Monoclinic CsKLi2TiSe4 from first principles

CsKLi2TiSe4 was derived from K2Ag2TiSe4 (C222; itself a constructed crystal) by replacing Ag by Li, then replacing 50% of the K by Cs in an ordered pattern.

HSE06: hybrid DFT (VASP), gave the structure
r2SCAN: meta-GGA DFT (VASP), relaxed for itself
MACE-MPA-0: machine-learned potential, relaxed for itself

Computing times, on virtual CPUs of a shared Intel Xeon server
Method | k-points | One run
HSE06 (VASP) | 2×2×2 | not given
r2SCAN (VASP) | 5×5×4 | not given
SCAN (GPAW) | 5×5×4 | 6.3 min on 8 CPUs
LMBJ (VASP) | 5×5×4 | not given
r2SCANh (VASP) | 3×3×3 | not given
MACE-MPA-0 | n/a | under 1 s on 1 CPU
One run is the wall time to compute the 9-atom cell from scratch, at fixed geometry with those k-points, plus any analysis of its bands, orbitals and charges, which differs between methods. Semilocal runs correct the energies, forces and stresses of HSE06 (VASP) for a coarse k-mesh, and a single run's time leaves them out.

Optical values are for the mean permittivity over polarisations, from direct transitions, broadened by 0.1 eV or more, and lack excitons, local fields and phonons. They have a k-mesh of their own (8×8×6), which can leave them a few per cent off. For HSE06 they come from its own bands, often on a coarser mesh. The onset of absorption is not the band gap. In tests on known crystals, it was typically 23% too low in PBEsol and 8% too low in r2SCAN, but 9% too high with the hybrid HSE06. The HSE06 k-mesh is coarse, which can put its gap about 0.1 eV off.

The crystal is monoclinic (P2). Its primitive cell in JSON:
{"lattice_angstrom": [[3.3301, -6.999, 0.0], [2.9075, 6.8039, 0.0], [0.0, 0.0, 6.2125]], "species": ["Cs", "K", "Ti", "Se", "Se", "Se", "Se", "Li", "Li"], "fractional": [[0.0, 0.5, 0.2731], [0.5, 0.0, 0.7719], [0.5, 0.5, 0.9941], [0.8058, 0.6094, 0.7715], [0.1942, 0.3906, 0.7715], [0.6388, 0.8328, 0.2164], [0.3612, 0.1672, 0.2164], [0.0, 0.0, 0.9905], [0.5, 0.5, 0.4947]]}

At 0 K, MACE-MPA-0 finds no imaginary vibration in a supercell of 72 atoms.

Band gap (eV): HSE06 gives 2.97, r2SCAN gives 2.22
Formation energy (eV/atom): HSE06 gives −1.430, r2SCAN gives −1.496, MACE-MPA-0 gives −1.294
Volume per atom (Å³): HSE06 gives 29.69, r2SCAN gives 29.45, MACE-MPA-0 gives 30.89
Onset of strong absorption (10 per μm), in eV: HSE06 gives 3.53, r2SCAN gives 2.81

In HSE06 the valence edge is mainly Se p; the conduction edge is mainly Ti d.